Relaxed surfaces of BaGa2O4 (P63)

Miller indices refer to the conventional cell with roughly a = 10.9 Å, c = 9.0 Å. A slab's termination, or an adsorbate's site, needn't be the most stable one. Unless it was free, the lattice is the bulk crystal's, which may come from another functional.

A (0001) slab (16 Ba, 32 Ga and 64 O atoms), relaxed in r2SCAN with the first 56 atoms held:
112
Lattice="10.7186 0 0 -5.3593 9.2826 0 0 0 31.7717" pbc="T T F"
Ba 5.373 0.167 12.319
O 0.812 2.823 12.318
Ba 2.818 4.546 12.319
Ba 7.887 4.569 12.319
O -3.321 7.168 12.318
O 2.508 8.575 12.318
O 5.359 3.094 12.444
Ba 0 0 12.491
O 3.383 0.013 14.019
O 9.015 2.923 14.019
Ga 0.135 3.056 14.017
O 3.679 6.346 14.019
Ga -2.78 7.638 14.017
Ga 2.645 7.871 14.017
Ga 5.359 3.094 14.308
O 0.875 4.663 14.519
O -1.758 6.194 14.519
O 0.884 7.708 14.519
O 6.343 1.621 14.816
O 3.591 2.979 14.816
O 6.144 4.683 14.816
O 0.858 1.62 14.886
O -4.385 7.729 14.886
O 3.527 9.216 14.886
Ga 2.668 1.386 15.035
Ga 8.184 1.617 15.035
Ga 0 6.188 14.992
Ga 5.226 6.279 15.035
O 2.851 0.708 16.736
O 8.68 2.115 16.736
Ba -2.528 4.713 16.737
Ba 2.542 4.737 16.737
O 4.547 6.46 16.736
Ba -0.013 9.115 16.737
Ba 0 0 16.909
O 0 6.188 16.863
Ga 2.714 1.411 18.435
Ga 8.14 1.645 18.435
O 1.68 2.937 18.437
Ga 5.224 6.227 18.435
O -3.656 6.359 18.437
O 1.976 9.269 18.437
Ga 0 6.188 18.726
O 4.476 1.574 18.937
O 7.118 3.089 18.937
O 4.485 4.619 18.937
O -0.784 4.6 19.234
O 1.768 6.303 19.234
O -0.983 7.662 19.234
O 1.832 0.067 19.304
O 9.744 1.553 19.304
O 4.501 7.662 19.304
Ga 5.359 3.094 19.41
Ga 0.133 3.003 19.454
Ga -2.825 7.665 19.454
Ga 2.692 7.896 19.454
O 2.711 0.601 7.847
O 8.842 2.047 7.847
O 4.524 6.634 7.847
Ba -2.212 4.555 8.126
Ba 2.521 5.089 8.126
O 0 6.188 8.099
Ba -0.308 8.921 8.126
Ba 0 0 8.232
Ga 2.673 1.413 9.473
Ga 8.158 1.609 9.473
Ga 5.247 6.261 9.473
O 1.657 2.972 9.558
O -3.614 6.361 9.558
O 1.957 9.232 9.558
Ga 0 6.188 9.941
O 4.443 1.587 10.052
O 7.123 3.054 10.052
O 4.513 4.642 10.052
O 1.81 0.1 10.484
O 9.727 1.518 10.484
Ga 5.359 3.094 10.549
O -0.784 4.583 10.456
O 1.783 6.312 10.456
O -0.999 7.67 10.456
O 4.541 7.665 10.484
Ga 0.136 2.959 10.621
Ga -2.864 7.685 10.621
Ga 2.729 7.921 10.621
Ba 5.375 0.178 21.165
O 0.826 2.778 21.158
O 5.359 3.094 21.242
Ba 2.826 4.539 21.165
Ba 7.877 4.566 21.165
O -3.367 7.179 21.158
O 2.541 8.609 21.158
Ba 0 0 21.329
O -1.661 2.899 22.865
Ga 0.17 3.045 22.879
O 3.679 6.395 22.865
Ga -2.807 7.613 22.879
Ga 2.638 7.907 22.879
O -2.018 9.272 22.865
Ga 5.359 3.094 23.102
O 0.884 4.68 23.236
O -1.749 6.177 23.236
O 0.864 7.709 23.236
Ga 0 6.188 23.397
Ga 2.616 1.481 23.522
Ga 8.128 1.525 23.522
O 6.364 1.628 23.48
O 3.588 2.957 23.48
O 6.126 4.697 23.48
Ga 5.334 6.277 23.522
O 0.873 1.6 23.735
O -4.41 7.726 23.735
O 3.537 9.238 23.735

A (10-10) slab (16 Ba, 32 Ga and 64 O atoms), relaxed in r2SCAN with the first 64 atoms held:
112
Lattice="8.8362 0 0 0 10.7186 0 0 0 34.4992" pbc="T T F"
Ba 4.279 2.528 12.536
Ba 4.279 8.177 12.513
O 6.776 0.784 12.65
O 2.358 4.575 12.567
O 6.479 6.234 12.63
O 2.061 9.844 12.586
Ba 8.697 2.831 12.68
Ba 8.697 7.901 12.704
O 6.479 3.601 14.161
Ga 1.85 5.359 14.155
Ga 6.952 5.359 14.155
O 8.823 5.359 14.155
Ga 1.559 10.584 14.194
Ga 6.996 10.585 14.246
O 1.56 1.703 14.326
O 2.358 7.127 14.27
O 5.979 9.038 14.313
O 8.696 9.906 14.427
O 4.278 2.038 15.135
Ga 2.577 2.534 15.632
Ga 5.977 2.579 15.605
O 2.358 4.376 15.629
O 2.428 9.861 15.629
O 6.846 0.974 15.696
O 6.479 6.243 15.676
Ga 5.977 8.005 15.838
Ga 2.577 8.051 15.863
O 4.278 7.868 16.542
Ba 8.697 5.346 17.082
Ba 0.033 0 17.25
Ba 4.451 0 17.25
O 1.56 7.335 17.236
O 6.846 8.886 17.183
O 2.428 1.832 17.317
O 5.979 3.383 17.263
Ba 4.279 5.373 17.417
O 8.696 2.851 17.957
Ga 6.996 2.668 18.636
Ga 1.559 2.714 18.661
O 2.061 4.476 18.824
O 2.428 9.744 18.803
O 6.846 0.858 18.87
O 6.776 6.343 18.87
Ga 1.559 8.14 18.894
Ga 6.996 8.184 18.867
O 8.696 8.68 19.365
O 4.278 0.812 20.072
O 1.56 1.68 20.186
O 6.776 3.591 20.229
O 5.979 9.015 20.173
Ga 2.577 0.133 20.253
Ga 5.977 0.135 20.306
Ga 2.534 5.359 20.344
O 4.404 5.359 20.344
Ga 6.268 5.359 20.344
O 2.061 7.118 20.339
Ba 4.279 2.818 21.796
Ba 4.279 7.887 21.819
O 2.358 9.934 21.849
O 6.479 0.875 21.913
O 2.061 4.485 21.869
O 6.776 6.144 21.932
Ba 8.697 2.542 21.986
Ba 8.697 8.19 21.963
Ba 8.556 5.379 7.927
O 7.128 3.552 7.954
O 5.784 8.677 8.194
Ba 4.541 10.57 8.184
O 8.793 8.033 8.404
Ga 7.069 8.119 9.27
Ga 6.971 2.732 9.51
O 1.882 4.491 9.524
Ga 1.272 8.304 9.535
O 2.254 9.781 9.472
O 6.202 1.076 9.591
O 7.149 6.337 9.801
Ga 1.511 2.792 9.878
O 8.707 2.272 10.166
O 2.67 1.706 10.665
O 4.301 6.032 10.843
O 7.295 9.133 10.837
Ga 2.588 5.518 10.933
O 1.659 7.14 10.859
O 6.304 3.657 11.009
Ga 6.047 5.478 10.974
Ga 2.707 10.613 11.044
Ga 6.363 10.704 11.045
O 4.517 10.35 11.208
O 0.099 0.369 23.292
Ga 1.945 0.015 23.455
Ga 7.125 0.106 23.455
Ga 1.629 5.241 23.526
O 1.886 7.061 23.49
O 6.077 3.578 23.64
Ga 7.006 5.201 23.566
O 2.877 1.586 23.663
O 8.719 4.686 23.656
O 7.088 9.013 23.834
O 4.289 8.447 24.333
Ga 5.929 7.927 24.621
O 2.731 4.382 24.698
O 1.784 9.643 24.908
O 6.673 0.937 25.027
Ga 5.69 2.415 24.965
O 6.3 6.227 24.975
Ga 2.553 7.987 24.989
Ga 2.651 2.6 25.23
O 4.375 2.685 26.095
Ba 0.123 0.149 26.315
O 1.366 2.042 26.306
O 2.71 7.167 26.545
Ba 4.138 5.339 26.572

A (0001) slab (16 Ba, 32 Ga and 64 O atoms), relaxed in r2SCAN with the first 56 atoms held:
112
Lattice="10.7186 0 0 -5.3593 9.2826 0 0 0 31.9468" pbc="T T F"
O 3.383 0.013 12.32
O 9.015 2.923 12.32
Ga 0.135 3.056 12.318
O 3.679 6.346 12.32
Ga -2.78 7.638 12.318
Ga 2.645 7.871 12.318
Ga 5.359 3.094 12.609
O 0.875 4.663 12.82
O -1.758 6.194 12.82
O 0.884 7.708 12.82
O 6.343 1.621 13.117
O 3.591 2.979 13.117
O 6.144 4.683 13.117
O 0.858 1.62 13.187
O -4.385 7.729 13.187
O 3.527 9.216 13.187
Ga 2.668 1.386 13.337
Ga 8.184 1.617 13.337
Ga 0 6.188 13.293
Ga 5.226 6.279 13.337
O 2.851 0.708 15.037
O 8.68 2.115 15.037
Ba -2.528 4.713 15.039
Ba 2.542 4.737 15.039
O 4.547 6.46 15.037
Ba -0.013 9.115 15.039
Ba 0 0 15.211
O 0 6.188 15.164
Ga 2.714 1.411 16.736
Ga 8.14 1.645 16.736
O 1.68 2.937 16.738
Ga 5.224 6.227 16.736
O -3.656 6.359 16.738
O 1.976 9.269 16.738
Ga 0 6.188 17.027
O 4.476 1.574 17.238
O 7.118 3.089 17.238
O 4.485 4.619 17.238
O -0.784 4.6 17.535
O 1.768 6.303 17.535
O -0.983 7.662 17.535
O 1.832 0.067 17.606
O 9.744 1.553 17.606
O 4.501 7.662 17.606
Ga 5.359 3.094 17.711
Ga 0.133 3.003 17.755
Ga -2.825 7.665 17.755
Ga 2.692 7.896 17.755
Ba 5.373 0.167 19.457
O 0.812 2.823 19.456
Ba 2.818 4.546 19.457
Ba 7.887 4.569 19.457
O -3.321 7.168 19.456
O 2.508 8.575 19.456
Ba 0 0 19.629
O 5.359 3.094 19.582
O 1.668 3.04 7.969
O -3.561 6.318 7.969
O 1.893 9.207 7.969
Ga 8.044 1.476 8.243
Ga 2.615 1.579 8.243
Ga 5.419 6.228 8.243
O 4.37 1.623 8.498
O 7.128 2.973 8.498
O 4.579 4.687 8.498
O 1.862 0.054 8.711
O 9.741 1.586 8.711
O 4.475 7.643 8.711
Ga 0 6.188 8.793
Ga 0.123 3.012 8.941
Ga 5.359 3.094 8.854
Ga -2.812 7.67 8.941
Ga 2.689 7.883 8.941
O -0.774 4.615 8.992
O 1.75 6.305 8.992
O -0.976 7.645 8.992
Ba 5.414 0.224 10.64
O 0.828 2.719 10.634
Ba 2.846 4.481 10.64
Ba 7.817 4.577 10.64
O -3.419 7.206 10.634
O 2.59 8.64 10.634
Ba 0 0 10.785
O 5.359 3.094 10.753
Ga 0.143 3.054 21.153
Ga -2.786 7.631 21.153
Ga 2.643 7.879 21.153
O -1.702 2.985 21.265
O 3.625 6.316 21.265
O -1.923 9.264 21.265
Ga 5.359 3.094 21.46
O 0.906 4.679 21.569
O -1.76 6.158 21.569
O 0.854 7.727 21.569
O 0.871 1.619 22.029
O 6.346 1.621 21.988
O 3.59 2.976 21.988
O 6.142 4.685 21.988
O -4.392 7.718 22.029
O 3.521 9.227 22.029
Ga 0 6.188 22.101
Ga 2.678 1.368 22.322
Ga 8.195 1.636 22.322
Ga 5.204 6.279 22.322
Ba -2.359 4.582 23.659
Ba 2.571 4.949 23.659
Ba -0.212 9.034 23.659
Ba 0 0 23.931
O 0 6.188 23.93
O 2.852 0.688 23.997
O 8.696 2.126 23.997
O 4.529 6.468 23.997

A (10-11) slab (16 Ba, 32 Ga and 64 O atoms), relaxed in r2SCAN with the first 45 atoms held:
112
Lattice="10.7186 0 0 5.3593 12.8158 0 0 0 28.3987" pbc="T T F"
O 6.243 6.373 11.999
O 13.569 9.555 12.032
O 7.118 12.797 11.984
Ga 10.719 0.311 12.323
O 11.693 6.641 12.25
Ga 5.493 0.275 12.417
Ba 2.528 2.583 12.57
Ba 8.177 2.566 12.586
O 9.038 5.041 12.576
Ba 5.346 8.922 12.636
Ba 10.719 9.161 12.645
Ga 8.14 11.405 12.616
Ga 13.432 11.235 12.777
O 3.601 5.276 13.043
O 15.194 11.7 13.028
O 9.744 11.938 13.309
Ga 5.359 5.598 13.39
Ga 10.585 5.694 13.358
O 10.719 1.601 13.678
O 6.172 1.317 13.773
O 7.335 10.205 13.76
O 6.234 4.167 14.099
O 11.503 4.386 14.3
O 12.551 10.861 14.333
O 9.906 6.997 14.466
O 5.359 6.888 14.744
Ga 5.494 2.657 14.843
O 3.656 2.562 14.936
Ga 10.719 2.885 15.027
O 4.376 9.59 15.446
Ga 8.051 9.912 15.443
O 8.951 3.152 15.475
O 9.861 9.639 15.497
Ga 13.253 9.744 15.603
Ba 5.373 12.21 15.605
Ba 2.831 5.733 15.671
Ba 7.901 5.75 15.655
O 12.422 8.097 15.767
Ba 10.719 12.208 15.845
Ga 10.584 8 15.857
Ga 5.359 8.173 16.094
O 7.868 11.576 16.208
O 0.983 2.168 16.411
O 7.127 8.606 16.383
O 6.217 2.217 16.463
O 2.505 5.161 8.134
O 9.032 2.208 8.295
O 8.968 9.961 8.583
O 5.548 11.847 8.671
O 4.35 2.921 8.893
Ga 2.626 3.617 9.031
O 14.227 9.839 9.04
O 1.485 2.176 9.083
Ba 4.858 5.825 9.099
Ga 5.258 10.196 9.11
O 10.702 12.521 9.123
Ba 7.815 12.676 9.224
Ba 13.577 12.674 9.18
Ga 8.13 3.476 9.348
Ba 11.129 6.102 9.409
Ga 10.459 2.308 9.52
Ga 10.346 10.752 9.515
O 7.351 5.096 9.717
Ga 5.291 1.626 9.76
O 6.317 9.009 9.953
Ga 8.183 9.058 9.991
O 11.475 9.399 10.013
O 6.994 2.186 10.135
O 9.823 3.942 10.098
Ga 13.254 8.989 10.319
O 3.091 7.226 10.446
O 8.831 7.517 10.742
O 2.292 4.396 10.755
O 9.931 1.099 10.875
O 8.851 10.504 11.096
O 4.408 1.247 11.312
Ga 7.946 5.97 11.312
Ga 2.58 5.952 11.704
O 12.395 12.316 11.721
Ga 2.826 2.331 16.557
Ga 8.045 2.271 16.833
O 8.694 0.562 17.218
O 12.641 10.572 17.239
O 10.015 6.964 17.272
O 3.25 3.91 17.373
O 4.523 7.174 17.387
O 3.589 0.967 17.569
Ga 8.168 12.14 17.917
O 7.169 5.809 18.167
Ga 13.414 12.005 18.263
O 8.575 3.241 18.409
O 9.332 10.84 18.469
O 6.438 12.509 18.467
Ga 11.092 10.478 18.727
Ga 5.497 6.349 18.798
Ga 10.984 6.943 18.832
Ga 8.593 4.992 18.856
O 12.66 6.228 18.864
Ba 11.046 2.125 19.027
Ba 5.022 2.405 19.097
Ga 2.842 4.634 19.086
O 11.835 12.115 19.186
O 11.228 8.758 19.349
O 14.704 11.148 19.264
Ba 14.039 8.517 19.42
Ba 8.017 8.567 19.421
O 4.622 4.933 19.532
Ga 5.738 11.265 19.61
O 9.762 5.905 19.822
O 5.674 7.794 19.849
O 2.339 3.103 19.879
O 6.904 10.476 20.566

A (10-12) slab (24 Ba, 48 Ga and 96 O atoms), relaxed in r2SCAN with the first 62 atoms held:
168
Lattice="10.7186 0 0 0 20.5607 0 0 0 27.8297" pbc="T T F"
Ga 2.668 6.157 11.783
Ba 2.542 9.913 11.879
Ba 8.19 9.892 11.889
Ba 2.528 20.043 11.951
Ba 8.177 20.022 11.961
Ga 8.005 3.193 12.065
Ga 2.579 2.982 12.165
O 7.191 15.182 12.215
O 8.886 4.78 12.272
O 6.243 3.262 12.588
O 9.038 1.816 12.722
O 7.063 12.109 12.716
O 6.172 18.465 12.701
O 0 18.765 12.698
Ga 5.224 11.988 12.772
O 0.974 3.439 12.911
O 9.735 13.628 12.876
O 4.501 13.658 12.94
O 8.68 7.546 13.005
Ga 2.692 13.934 12.974
Ga 0 12.079 13.051
Ga 7.893 13.725 13.073
O 3.601 1.894 13.239
O 1.768 12.401 13.46
O 2.851 6.275 13.61
Ga 5.359 2.093 13.669
Ga 10.585 2.193 13.669
Ba 0.013 16.068 13.843
O 6.234 0.512 13.897
O 4.485 10.753 13.916
Ba 5.346 5.486 13.987
Ba 0 5.71 14.07
Ba 5.359 15.991 14.07
Ga 5.494 19.406 14.134
O 0.784 0.657 14.157
O 1.68 9.019 14.187
O 9.934 10.863 14.192
O 2.508 15.277 14.218
O 3.656 19.287 14.193
Ga 0 19.565 14.381
O 7.118 9.371 14.574
Ga 8.14 7.851 14.741
Ga 2.714 7.64 14.841
O 7.398 14.007 14.823
O 8.951 19.68 14.889
Ga 5.359 9.579 14.999
O 9.906 3.087 15.127
Ga 0.133 9.516 15.077
O 4.476 8.003 15.225
O 5.359 2.896 15.358
O 8.743 16.659 15.443
O 7.335 6.355 15.455
O 0.983 18.453 15.473
O 6.217 18.483 15.536
O 9.744 8.142 15.565
Ga 2.825 18.544 15.673
Ga 8.027 18.336 15.772
Ba 2.831 1.511 15.879
Ba 7.901 1.532 15.869
Ba 7.887 11.661 15.94
Ba 2.818 11.64 15.95
Ga 2.645 15.372 16.054
Ba 2.865 7.745 8.231
Ba 3.046 18.323 8.168
O 0.829 11.476 8.361
O 2.081 0.231 8.521
O 2.78 3.523 8.51
Ga 2.607 11.699 8.55
O 0.833 6.451 8.674
O 3.722 10.297 8.68
O 10.118 1.789 8.811
O 5.032 6.651 8.823
O 2.864 13.385 8.866
Ga 2.945 1.844 8.972
O 6.186 12.122 8.994
O 4.772 1.536 9.094
O 3.381 16.228 9.101
O 7.44 0.151 9.449
Ga 8.45 1.65 9.368
Ga 7.861 12.527 9.405
Ga 5.656 0.102 9.534
Ga 0.587 0.588 9.507
O 8.864 11.074 9.511
Ba 5.256 4.305 9.619
Ba 0.573 4.239 9.659
Ga 10.64 10.623 9.687
Ga 5.232 10.693 9.721
O 8.355 14.233 9.655
Ba 0.412 13.906 9.838
O 0.684 9.028 10.049
O 6.809 16.999 10.041
Ga 0.041 7.297 10.085
Ba 4.88 14.244 10.063
O 4.779 19.226 10.111
O 7.735 3.025 10.189
O 8.958 7.193 10.236
O 10.293 19.83 10.211
Ga 5.385 7.494 10.392
O 6.041 9.226 10.43
O 1.708 17.937 10.49
O 1.92 1.725 10.697
Ga 8.041 15.818 10.705
Ga 2.724 16.403 10.788
O 9.732 16.59 10.867
Ga 10.669 18.148 10.937
O 3.582 7.569 11.026
O 4.453 11.593 11.132
Ga 5.558 17.754 11.104
O 0.274 11.52 11.295
O 3.346 4.45 11.438
O 0.86 6.314 11.503
O 6.318 6.331 11.525
O 1.971 14.896 11.533
Ga 8.178 6.382 11.654
O 4.2 16.765 11.793
O 1.855 6.702 16.184
Ga 7.945 15.128 16.186
O 3.515 16.976 16.26
O 0.844 15.352 16.413
O 0.911 9.932 16.728
O 5.117 10.233 16.704
O 1.636 3.581 16.789
Ga 10.506 3.597 16.795
O 3.641 13.993 16.762
O 4.281 5.14 16.856
O 6.309 15.558 16.898
Ga 5.46 3.768 16.992
Ga 8.082 5.767 17.048
O 3.339 19.857 16.965
Ga 2.452 5.237 17.093
O 9.857 5.274 17.087
O 9.009 13.964 17.077
O 7.137 4.227 17.444
Ga 10.704 14.202 17.646
O 0.807 12.544 17.737
Ga 5.269 14.257 17.734
O 8.176 18.38 17.677
O 9.912 2.123 17.79
Ba 4.972 7.578 17.809
O 6.135 12.642 17.863
O 9.063 10.332 18.026
O 4.687 2.469 18.15
Ga 0.109 10.906 18.098
O 7.966 7.296 18.215
Ba 0.433 7.526 18.167
Ba 0.225 17.335 18.166
O 7.1 0.642 18.287
Ga 5.401 11.065 18.342
Ba 5.046 17.431 18.284
Ga 7.903 9.071 18.479
Ga 8.26 19.877 18.568
Ga 0.071 0.906 18.704
Ga 5.367 0.893 18.651
Ga 2.837 19.845 18.773
O 1.827 0.926 18.899
O 2.024 5.386 18.863
O 2.963 8.258 19.001
O 6.347 9.657 19.117
O 3.714 11.319 19.091
O 0.456 15.077 19.17
O 4.58 15.134 19.176
O 2.288 18.238 19.18
Ga 2.597 9.925 19.32
O 9.817 20.139 19.388
O 0.859 10.239 19.638
Ba 2.545 13.806 19.645
O 4.468 20.301 19.602
Ba 2.69 3.34 19.658
